Relaxed structures from a DFT study of HCl adsorbed on Mo/N-terminated β-Mo2N(001)

They can include metastable forms and reference structures, such as a clean host or a free molecule. Learned potentials proposed many of the starting structures, and made any amorphous part.

A slab (ClHMo72N36), relaxed in rev-vdW-DF2 with the first 72 atoms held:
110
Lattice="12.0037 0 0 -3.0009 9.0027 0 0 0 25" pbc="T T F"
Mo 1.511 1.5 6
Mo 7.512 1.5 6
Mo -1.49 4.501 6
Mo 4.511 4.501 6
Mo 1.51 7.502 6
Mo 7.512 7.502 6
N 0.01 0 6.094
N 6.012 0 6.094
N 3.011 3.001 6.094
N 9.013 3.001 6.094
N 0.01 6.002 6.094
N 6.012 6.002 6.094
Mo 4.511 1.5 6.188
Mo 10.513 1.5 6.188
Mo 1.511 4.501 6.188
Mo 7.512 4.501 6.188
Mo -1.49 7.502 6.188
Mo 4.511 7.502 6.188
Mo 3.011 0 7.997
Mo 9.013 0 7.997
Mo 0.01 3.001 7.997
Mo 6.012 3.001 7.997
Mo 3.011 6.002 7.997
Mo 9.013 6.002 7.997
N 1.511 1.5 8.091
N 7.512 1.5 8.091
N -1.49 4.501 8.091
N 4.511 4.501 8.091
N 1.51 7.502 8.091
N 7.512 7.502 8.091
Mo 0.01 0 8.185
Mo 6.012 0 8.185
Mo 3.011 3.001 8.185
Mo 9.013 3.001 8.185
Mo 0.01 6.002 8.185
Mo 6.012 6.002 8.185
Mo 4.511 1.5 9.993
Mo 10.513 1.5 9.993
Mo 1.511 4.501 9.993
Mo 7.512 4.501 9.993
Mo -1.49 7.502 9.993
Mo 4.511 7.502 9.993
N 3.011 0 10.088
N 9.013 0 10.088
N 0.01 3.001 10.088
N 6.012 3.001 10.088
N 3.011 6.002 10.088
N 9.013 6.002 10.088
Mo 1.511 1.5 10.182
Mo 7.512 1.5 10.182
Mo -1.49 4.501 10.182
Mo 4.511 4.501 10.182
Mo 1.51 7.502 10.182
Mo 7.512 7.502 10.182
Mo 0.01 0 11.99
Mo 6.012 0 11.99
Mo 3.011 3.001 11.99
Mo 9.013 3.001 11.99
Mo 0.01 6.002 11.99
Mo 6.012 6.002 11.99
N 4.511 1.5 12.084
N 10.513 1.5 12.084
N 1.511 4.501 12.084
N 7.512 4.501 12.084
N -1.49 7.502 12.084
N 4.511 7.502 12.084
Mo 3.011 0 12.178
Mo 9.013 0 12.178
Mo 0.01 3.001 12.178
Mo 6.012 3.001 12.178
Mo 3.011 6.002 12.178
Mo 9.013 6.002 12.178
N 6.012 6.003 14.037
N 0.01 0 14.061
N 3.012 3.001 14.064
N 9.01 3.003 14.062
N 0.012 6.001 14.062
Mo 7.505 7.495 14.145
N 3.013 9.001 14.063
Mo 1.509 1.498 14.167
Mo 7.51 1.502 14.161
Mo -1.492 4.5 14.16
Mo 4.521 4.511 14.16
Mo 1.514 7.501 14.163
Mo 4.513 1.504 14.266
Mo 10.511 1.496 14.265
Mo 1.515 4.505 14.264
Mo 7.508 4.506 14.274
Mo -1.495 7.498 14.263
Mo 4.513 7.495 14.274
Mo 9.021 0.02 15.973
Mo 0.008 3.006 15.98
Mo 6.005 2.985 15.977
Mo 2.994 5.992 15.978
Mo 9.033 6.012 15.974
Mo 0.012 8.998 15.98
Mo 0.023 0.015 16.063
Mo 6.008 -0.001 16.059
Mo 2.996 2.985 16.061
Mo 9.017 2.999 16.059
Mo 0.007 6.002 16.059
Mo 6.008 5.997 16.086
N 1.511 1.5 16.336
N 7.511 1.501 16.33
N -1.49 4.5 16.326
N 4.5 4.489 16.304
N 1.51 7.501 16.329
N 7.517 7.508 16.285
H 7.03 7.029 18.723
Cl 6.108 6.1 18.776

A slab (ClHMo72N36), relaxed in rev-vdW-DF2 with the first 72 atoms held:
110
Lattice="12.0037 0 0 -3.0009 9.0027 0 0 0 25" pbc="T T F"
Mo 1.511 1.5 6
Mo 7.512 1.5 6
Mo -1.49 4.501 6
Mo 4.511 4.501 6
Mo 1.51 7.502 6
Mo 7.512 7.502 6
N 0.01 0 6.094
N 6.012 0 6.094
N 3.011 3.001 6.094
N 9.013 3.001 6.094
N 0.01 6.002 6.094
N 6.012 6.002 6.094
Mo 4.511 1.5 6.188
Mo 10.513 1.5 6.188
Mo 1.511 4.501 6.188
Mo 7.512 4.501 6.188
Mo -1.49 7.502 6.188
Mo 4.511 7.502 6.188
Mo 3.011 0 7.997
Mo 9.013 0 7.997
Mo 0.01 3.001 7.997
Mo 6.012 3.001 7.997
Mo 3.011 6.002 7.997
Mo 9.013 6.002 7.997
N 1.511 1.5 8.091
N 7.512 1.5 8.091
N -1.49 4.501 8.091
N 4.511 4.501 8.091
N 1.51 7.502 8.091
N 7.512 7.502 8.091
Mo 0.01 0 8.185
Mo 6.012 0 8.185
Mo 3.011 3.001 8.185
Mo 9.013 3.001 8.185
Mo 0.01 6.002 8.185
Mo 6.012 6.002 8.185
Mo 4.511 1.5 9.993
Mo 10.513 1.5 9.993
Mo 1.511 4.501 9.993
Mo 7.512 4.501 9.993
Mo -1.49 7.502 9.993
Mo 4.511 7.502 9.993
N 3.011 0 10.088
N 9.013 0 10.088
N 0.01 3.001 10.088
N 6.012 3.001 10.088
N 3.011 6.002 10.088
N 9.013 6.002 10.088
Mo 1.511 1.5 10.182
Mo 7.512 1.5 10.182
Mo -1.49 4.501 10.182
Mo 4.511 4.501 10.182
Mo 1.51 7.502 10.182
Mo 7.512 7.502 10.182
Mo 0.01 0 11.99
Mo 6.012 0 11.99
Mo 3.011 3.001 11.99
Mo 9.013 3.001 11.99
Mo 0.01 6.002 11.99
Mo 6.012 6.002 11.99
N 4.511 1.5 12.084
N 10.513 1.5 12.084
N 1.511 4.501 12.084
N 7.512 4.501 12.084
N -1.49 7.502 12.084
N 4.511 7.502 12.084
Mo 3.011 0 12.178
Mo 9.013 0 12.178
Mo 0.01 3.001 12.178
Mo 6.012 3.001 12.178
Mo 3.011 6.002 12.178
Mo 9.013 6.002 12.178
N 3.016 3.002 14.044
N 0.007 -0.001 14.056
Mo 1.507 1.505 14.106
N 9.006 3.005 14.065
N 0.009 5.997 14.056
N 6.011 6.006 14.064
N 3.014 9.001 14.062
Mo 7.52 1.492 14.162
Mo 10.495 1.489 14.224
Mo -1.483 4.483 14.168
Mo 4.506 4.481 14.171
Mo 1.524 7.495 14.162
Mo 7.514 7.508 14.163
Mo 4.5 1.515 14.265
Mo 1.506 4.507 14.252
Mo 7.502 4.505 14.266
Mo -1.484 7.499 14.261
Mo 4.5 7.496 14.269
Mo 9.022 0.021 16.009
Mo 0.076 3.029 16.041
Mo 6.023 3.011 15.992
Mo 3.023 6.021 15.972
Mo 9.013 6.001 15.991
Mo 0.018 8.987 15.97
Mo 5.984 0.017 16.057
Mo 9.023 2.985 16.063
Mo 2.944 3.073 16.092
Mo -0.011 6.033 16.05
Mo 6.009 6.005 16.06
Mo 8.955 8.986 16.055
N 1.535 1.43 16.198
N 7.49 1.498 16.326
N -1.497 4.523 16.31
N 4.521 4.502 16.32
N 1.524 7.487 16.334
N 7.491 7.476 16.337
H 10.51 1.502 16.398
Cl 1.498 3.725 18.088

A slab (ClHMo72N36), relaxed in rev-vdW-DF2 with the first 72 atoms held:
110
Lattice="12.0037 0 0 -3.0009 9.0027 0 0 0 25" pbc="T T F"
Mo 1.511 1.5 6
Mo 7.512 1.5 6
Mo -1.49 4.501 6
Mo 4.511 4.501 6
Mo 1.51 7.502 6
Mo 7.512 7.502 6
N 0.01 0 6.094
N 6.012 0 6.094
N 3.011 3.001 6.094
N 9.013 3.001 6.094
N 0.01 6.002 6.094
N 6.012 6.002 6.094
Mo 4.511 1.5 6.188
Mo 10.513 1.5 6.188
Mo 1.511 4.501 6.188
Mo 7.512 4.501 6.188
Mo -1.49 7.502 6.188
Mo 4.511 7.502 6.188
Mo 3.011 0 7.997
Mo 9.013 0 7.997
Mo 0.01 3.001 7.997
Mo 6.012 3.001 7.997
Mo 3.011 6.002 7.997
Mo 9.013 6.002 7.997
N 1.511 1.5 8.091
N 7.512 1.5 8.091
N -1.49 4.501 8.091
N 4.511 4.501 8.091
N 1.51 7.502 8.091
N 7.512 7.502 8.091
Mo 0.01 0 8.185
Mo 6.012 0 8.185
Mo 3.011 3.001 8.185
Mo 9.013 3.001 8.185
Mo 0.01 6.002 8.185
Mo 6.012 6.002 8.185
Mo 4.511 1.5 9.993
Mo 10.513 1.5 9.993
Mo 1.511 4.501 9.993
Mo 7.512 4.501 9.993
Mo -1.49 7.502 9.993
Mo 4.511 7.502 9.993
N 3.011 0 10.088
N 9.013 0 10.088
N 0.01 3.001 10.088
N 6.012 3.001 10.088
N 3.011 6.002 10.088
N 9.013 6.002 10.088
Mo 1.511 1.5 10.182
Mo 7.512 1.5 10.182
Mo -1.49 4.501 10.182
Mo 4.511 4.501 10.182
Mo 1.51 7.502 10.182
Mo 7.512 7.502 10.182
Mo 0.01 0 11.99
Mo 6.012 0 11.99
Mo 3.011 3.001 11.99
Mo 9.013 3.001 11.99
Mo 0.01 6.002 11.99
Mo 6.012 6.002 11.99
N 4.511 1.5 12.084
N 10.513 1.5 12.084
N 1.511 4.501 12.084
N 7.512 4.501 12.084
N -1.49 7.502 12.084
N 4.511 7.502 12.084
Mo 3.011 0 12.178
Mo 9.013 0 12.178
Mo 0.01 3.001 12.178
Mo 6.012 3.001 12.178
Mo 3.011 6.002 12.178
Mo 9.013 6.002 12.178
N 6.007 6.004 14.046
N 0.014 0.001 14.054
N 6.007 0.006 14.056
N 3.007 3.006 14.067
N 9.022 2.992 14.067
N 0.009 6.001 14.061
Mo 7.509 7.5 14.119
Mo 1.519 1.498 14.166
Mo 7.533 1.493 14.171
Mo -1.477 4.485 14.158
Mo 4.531 4.505 14.162
Mo 7.495 4.506 14.224
Mo 1.509 7.499 14.163
Mo 4.507 1.504 14.265
Mo 10.524 1.507 14.26
Mo 1.514 4.513 14.273
Mo -1.49 7.507 14.26
Mo 4.508 7.523 14.253
Mo 0.046 0.032 16.049
Mo 0.006 2.989 15.982
Mo 6.017 3.022 16.02
Mo 2.992 6.001 15.973
Mo 9.013 5.969 15.993
Mo 5.962 8.926 16.02
Mo 0.006 8.996 15.983
Mo 5.98 0.038 16.051
Mo 3.002 2.986 16.064
Mo 8.963 3.058 16.064
Mo -0.008 6.029 16.057
Mo 5.991 6.061 16.095
N 7.591 7.507 16.215
N 7.507 1.495 16.312
N -1.456 4.489 16.325
N 4.489 4.505 16.292
N 1.508 7.512 16.328
N 1.529 1.507 16.352
H 7.505 4.473 16.48
Cl 5.277 7.503 18.08

A slab (ClHMo72N36), relaxed in rev-vdW-DF2 with the first 72 atoms held:
110
Lattice="12.0037 0 0 -3.0009 9.0027 0 0 0 25" pbc="T T F"
Mo 1.511 1.5 6
Mo 7.512 1.5 6
Mo -1.49 4.501 6
Mo 4.511 4.501 6
Mo 1.51 7.502 6
Mo 7.512 7.502 6
N 0.01 0 6.094
N 6.012 0 6.094
N 3.011 3.001 6.094
N 9.013 3.001 6.094
N 0.01 6.002 6.094
N 6.012 6.002 6.094
Mo 4.511 1.5 6.188
Mo 10.513 1.5 6.188
Mo 1.511 4.501 6.188
Mo 7.512 4.501 6.188
Mo -1.49 7.502 6.188
Mo 4.511 7.502 6.188
Mo 3.011 0 7.997
Mo 9.013 0 7.997
Mo 0.01 3.001 7.997
Mo 6.012 3.001 7.997
Mo 3.011 6.002 7.997
Mo 9.013 6.002 7.997
N 1.511 1.5 8.091
N 7.512 1.5 8.091
N -1.49 4.501 8.091
N 4.511 4.501 8.091
N 1.51 7.502 8.091
N 7.512 7.502 8.091
Mo 0.01 0 8.185
Mo 6.012 0 8.185
Mo 3.011 3.001 8.185
Mo 9.013 3.001 8.185
Mo 0.01 6.002 8.185
Mo 6.012 6.002 8.185
Mo 4.511 1.5 9.993
Mo 10.513 1.5 9.993
Mo 1.511 4.501 9.993
Mo 7.512 4.501 9.993
Mo -1.49 7.502 9.993
Mo 4.511 7.502 9.993
N 3.011 0 10.088
N 9.013 0 10.088
N 0.01 3.001 10.088
N 6.012 3.001 10.088
N 3.011 6.002 10.088
N 9.013 6.002 10.088
Mo 1.511 1.5 10.182
Mo 7.512 1.5 10.182
Mo -1.49 4.501 10.182
Mo 4.511 4.501 10.182
Mo 1.51 7.502 10.182
Mo 7.512 7.502 10.182
Mo 0.01 0 11.99
Mo 6.012 0 11.99
Mo 3.011 3.001 11.99
Mo 9.013 3.001 11.99
Mo 0.01 6.002 11.99
Mo 6.012 6.002 11.99
N 4.511 1.5 12.084
N 10.513 1.5 12.084
N 1.511 4.501 12.084
N 7.512 4.501 12.084
N -1.49 7.502 12.084
N 4.511 7.502 12.084
Mo 3.011 0 12.178
Mo 9.013 0 12.178
Mo 0.01 3.001 12.178
Mo 6.012 3.001 12.178
Mo 3.011 6.002 12.178
Mo 9.013 6.002 12.178
N 9.018 2.999 14.045
N 6.007 -0.001 14.054
Mo 7.516 1.502 14.12
N 3.012 3.002 14.061
N 0.014 5.997 14.067
N 6.003 6.011 14.067
N -2.986 8.997 14.056
Mo 1.512 1.504 14.163
Mo 4.498 4.518 14.158
Mo 7.529 4.497 14.223
Mo 10.494 4.498 14.162
Mo 1.502 7.505 14.166
Mo 7.492 7.509 14.17
Mo 4.511 1.495 14.26
Mo 10.517 1.48 14.253
Mo 1.507 4.49 14.273
Mo -1.487 7.499 14.265
Mo 4.502 7.496 14.26
Mo 3.015 0.006 15.983
Mo 9.063 0.077 16.019
Mo 0.028 3.001 15.974
Mo 6.012 3.034 15.993
Mo 3.014 6.013 15.982
Mo 9.007 5.98 16.02
Mo 2.975 8.971 16.049
Mo 9.034 2.942 16.094
Mo 3.03 2.973 16.057
Mo 6.061 5.944 16.064
Mo 0.019 6.017 16.064
Mo -2.959 8.965 16.051
N 7.435 1.496 16.216
N 1.514 1.491 16.328
N -1.468 4.498 16.292
N 4.477 4.513 16.325
N 7.518 7.508 16.311
N 1.492 7.496 16.352
H 7.518 4.53 16.482
Cl 9.753 1.504 18.078
